Relaxed surfaces of MgTi2N3 (P63/mcm)

Miller indices refer to the conventional cell with roughly a = 5.1 Å, c = 10.3 Å. A slab's termination, or an adsorbate's site, needn't be the most stable one. Unless it was free, the lattice is the bulk crystal's, which may come from another functional.

A (11-20) slab (16 Mg, 48 N and 32 Ti atoms), relaxed in r2SCAN:
96
Lattice="8.8949 0 0 0 10.1016 0 0 0 25.9076" pbc="T T F"
Ti 0 7.576 7.656
Ti 2.987 7.576 7.708
Ti 5.908 7.576 7.708
N 4.447 6.288 8.161
N 4.447 8.864 8.161
N 1.431 6.283 8.253
N 7.464 6.283 8.253
N 1.431 8.869 8.253
N 7.464 8.869 8.253
Mg 2.965 0.011 9.075
Mg 5.93 0.011 9.075
Mg 2.965 5.04 9.075
Mg 5.93 5.04 9.075
Ti 0 5.135 9.261
Ti 0 10.018 9.261
N 1.42 1.212 9.915
N 7.475 1.212 9.915
N 1.42 3.839 9.915
N 7.475 3.839 9.915
N 4.447 1.227 10.019
N 4.447 3.824 10.019
Ti 1.581 7.576 10.043
Ti 4.447 7.576 9.996
Ti 7.314 7.576 10.043
Ti 0 2.525 10.597
Ti 2.95 2.525 10.631
Ti 5.945 2.525 10.631
N 0 6.308 10.798
N 0 8.844 10.798
N 3.014 6.313 10.891
N 5.881 6.313 10.891
N 3.014 8.839 10.891
N 5.881 8.839 10.891
Mg 1.492 0.012 11.692
Ti 4.447 0.011 11.664
Mg 7.403 0.012 11.692
Mg 1.492 5.039 11.692
Ti 4.447 5.04 11.664
Mg 7.403 5.039 11.692
N 3.01 1.286 12.452
N 5.885 1.286 12.452
N 3.01 3.765 12.452
N 5.885 3.765 12.452
Ti 0 7.576 12.539
N 0 1.284 12.551
N 0 3.767 12.551
Ti 2.947 7.576 12.609
Ti 5.948 7.576 12.609
Ti 1.501 2.525 13.3
Ti 7.394 2.525 13.3
Ti 4.447 2.525 13.369
N 4.447 6.335 13.357
N 4.447 8.818 13.357
N 1.438 6.336 13.456
N 7.457 6.336 13.456
N 1.438 8.816 13.456
N 7.457 8.816 13.456
Ti 0 5.062 14.244
Mg 2.956 5.063 14.216
Mg 5.939 5.063 14.216
Ti 0 10.09 14.244
Mg 2.956 10.089 14.216
Mg 5.939 10.089 14.216
N 1.433 1.262 15.017
N 7.462 1.262 15.017
N 1.433 3.788 15.017
N 7.462 3.788 15.017
N 4.447 1.257 15.111
N 4.447 3.793 15.111
Ti 1.497 7.576 15.278
Ti 4.447 7.576 15.31
Ti 7.397 7.576 15.278
Ti 0 2.525 15.913
Ti 2.867 2.525 15.866
Ti 6.028 2.525 15.866
N 0 6.277 15.889
N 0 8.875 15.889
N 3.028 6.263 15.993
N 5.867 6.263 15.993
N 3.028 8.89 15.993
N 5.867 8.89 15.993
Ti 4.447 0.083 16.647
Ti 4.447 4.967 16.647
Mg 1.482 5.061 16.833
Mg 7.413 5.061 16.833
Mg 1.482 10.091 16.833
Mg 7.413 10.091 16.833
N 0 1.238 17.747
N 3.017 1.233 17.655
N 5.878 1.233 17.655
N 0 3.813 17.747
N 3.017 3.818 17.655
N 5.878 3.818 17.655
Ti 1.46 2.525 18.2
Ti 7.434 2.525 18.2
Ti 4.447 2.525 18.252

A (11-20) slab with H added as an adsorbate (1 H, 16 Mg, 48 N and 32 Ti atoms, net moment 0.9 μB), relaxed in r2SCAN with the first 48 atoms held:
97
Lattice="8.8949 0 0 0 10.1016 0 0 0 25.9076" pbc="T T F"
Ti 0 7.576 6.406
Ti 2.987 7.576 6.458
Ti 5.908 7.576 6.458
N 4.447 6.288 6.911
N 4.447 8.864 6.911
N 1.431 6.283 7.003
N 7.464 6.283 7.003
N 1.431 8.869 7.003
N 7.464 8.869 7.003
Mg 2.965 0.011 7.825
Mg 5.93 0.011 7.825
Mg 2.965 5.04 7.825
Mg 5.93 5.04 7.825
Ti 0 5.135 8.011
Ti 0 10.018 8.011
N 1.42 1.212 8.665
N 7.475 1.212 8.665
N 1.42 3.839 8.665
N 7.475 3.839 8.665
Ti 4.447 7.576 8.746
N 4.447 1.227 8.769
N 4.447 3.824 8.769
Ti 1.581 7.576 8.793
Ti 7.314 7.576 8.793
Ti 0 2.525 9.347
Ti 2.95 2.525 9.381
Ti 5.945 2.525 9.381
N 0 6.308 9.548
N 0 8.844 9.548
N 3.014 6.313 9.641
N 5.881 6.313 9.641
N 3.014 8.839 9.641
N 5.881 8.839 9.641
Mg 1.492 0.012 10.442
Ti 4.447 0.011 10.414
Mg 7.403 0.012 10.442
Mg 1.492 5.039 10.442
Ti 4.447 5.04 10.414
Mg 7.403 5.039 10.442
N 3.01 1.286 11.202
N 5.885 1.286 11.202
N 3.01 3.765 11.202
N 5.885 3.765 11.202
N 0 1.284 11.301
N 0 3.767 11.301
Ti 0 7.576 11.289
Ti 2.947 7.576 11.359
Ti 5.948 7.576 11.359
Ti 7.396 2.525 12.049
Ti 1.499 2.525 12.053
Ti 4.444 2.525 12.116
N 4.447 6.334 12.107
N 4.447 8.818 12.107
N 1.438 6.337 12.205
N 7.457 6.337 12.205
N 1.438 8.815 12.205
N 7.457 8.816 12.205
Ti -0.001 5.059 12.998
Mg 2.951 5.064 12.965
Mg 5.938 5.066 12.966
Ti -0.001 10.094 12.998
Mg 2.951 10.089 12.965
Mg 5.938 10.087 12.966
N 1.431 1.263 13.776
N 4.437 1.264 13.848
N 7.468 1.261 13.764
N 1.431 3.788 13.776
N 4.437 3.787 13.848
N 7.468 3.789 13.764
Ti 1.496 7.576 14.03
Ti 7.395 7.577 14.032
Ti 4.452 7.576 14.071
Ti 2.859 2.526 14.629
Ti 6.036 2.525 14.583
N 0.001 6.276 14.642
N 0.001 8.876 14.642
Ti 0.007 2.525 14.683
N 3.022 6.262 14.743
N 5.866 6.26 14.743
N 3.022 8.89 14.743
N 5.867 8.892 14.743
Ti 4.431 0.102 15.39
Ti 4.431 4.949 15.39
Mg 1.482 5.061 15.598
Mg 7.417 5.056 15.574
Mg 1.482 10.091 15.598
Mg 7.417 10.097 15.574
N 5.874 1.253 16.326
N 5.874 3.798 16.326
N 3.044 1.245 16.417
N 3.044 3.807 16.417
N 8.885 1.244 16.518
N 8.885 3.807 16.518
Ti 1.48 2.526 16.962
Ti 7.407 2.526 17.019
Ti 4.595 2.526 17.074
H 5.867 2.526 18.486

A (11-20) slab with H added as an adsorbate (1 H, 16 Mg, 48 N and 32 Ti atoms, net moment 1.2 μB), relaxed in r2SCAN with the first 48 atoms held:
97
Lattice="8.8949 0 0 0 10.1016 0 0 0 25.9076" pbc="T T F"
Ti 0 7.576 6.406
Ti 2.987 7.576 6.458
Ti 5.908 7.576 6.458
N 4.447 6.288 6.911
N 4.447 8.864 6.911
N 1.431 6.283 7.003
N 7.464 6.283 7.003
N 1.431 8.869 7.003
N 7.464 8.869 7.003
Mg 2.965 0.011 7.825
Mg 5.93 0.011 7.825
Mg 2.965 5.04 7.825
Mg 5.93 5.04 7.825
Ti 0 5.135 8.011
Ti 0 10.018 8.011
N 1.42 1.212 8.665
N 7.475 1.212 8.665
N 1.42 3.839 8.665
N 7.475 3.839 8.665
Ti 4.447 7.576 8.746
N 4.447 1.227 8.769
N 4.447 3.824 8.769
Ti 1.581 7.576 8.793
Ti 7.314 7.576 8.793
Ti 0 2.525 9.347
Ti 2.95 2.525 9.381
Ti 5.945 2.525 9.381
N 0 6.308 9.548
N 0 8.844 9.548
N 3.014 6.313 9.641
N 5.881 6.313 9.641
N 3.014 8.839 9.641
N 5.881 8.839 9.641
Mg 1.492 0.012 10.442
Ti 4.447 0.011 10.414
Mg 7.403 0.012 10.442
Mg 1.492 5.039 10.442
Ti 4.447 5.04 10.414
Mg 7.403 5.039 10.442
N 3.01 1.286 11.202
N 5.885 1.286 11.202
N 3.01 3.765 11.202
N 5.885 3.765 11.202
N 0 1.284 11.301
N 0 3.767 11.301
Ti 0 7.576 11.289
Ti 2.947 7.576 11.359
Ti 5.948 7.576 11.359
Ti 1.501 2.525 12.047
Ti 7.394 2.525 12.047
Ti 4.447 2.526 12.116
N 4.447 6.334 12.106
N 4.447 8.819 12.107
N 1.437 6.336 12.206
N 7.458 6.336 12.206
N 1.437 8.817 12.205
N 7.458 8.817 12.205
Ti 0 5.064 12.996
Mg 2.956 5.065 12.966
Mg 5.939 5.065 12.966
Ti 0 10.087 12.995
Mg 2.956 10.088 12.966
Mg 5.939 10.088 12.966
N 1.432 1.261 13.767
N 7.463 1.261 13.767
N 1.432 3.789 13.767
N 7.463 3.789 13.767
N 4.447 1.264 13.86
N 4.447 3.788 13.86
Ti 1.499 7.575 14.029
Ti 7.396 7.575 14.029
Ti 4.447 7.58 14.065
Ti 2.849 2.525 14.605
Ti 6.046 2.525 14.605
N 0 6.276 14.642
N 0 8.875 14.641
Ti 0 2.525 14.667
N 3.027 6.26 14.745
N 5.868 6.26 14.745
N 3.028 8.891 14.744
N 5.867 8.891 14.744
Ti 4.447 0.096 15.398
Ti 4.447 4.961 15.396
Mg 1.484 5.062 15.585
Mg 7.411 5.062 15.585
Mg 1.485 10.089 15.584
Mg 7.41 10.089 15.584
N 3.029 1.25 16.387
N 5.866 1.25 16.387
N 3.028 3.801 16.388
N 5.866 3.801 16.388
N 0 1.239 16.502
N 0 3.809 16.503
Ti 1.463 2.525 16.959
Ti 7.432 2.525 16.959
Ti 4.447 2.531 17.065
H 4.447 2.54 18.815
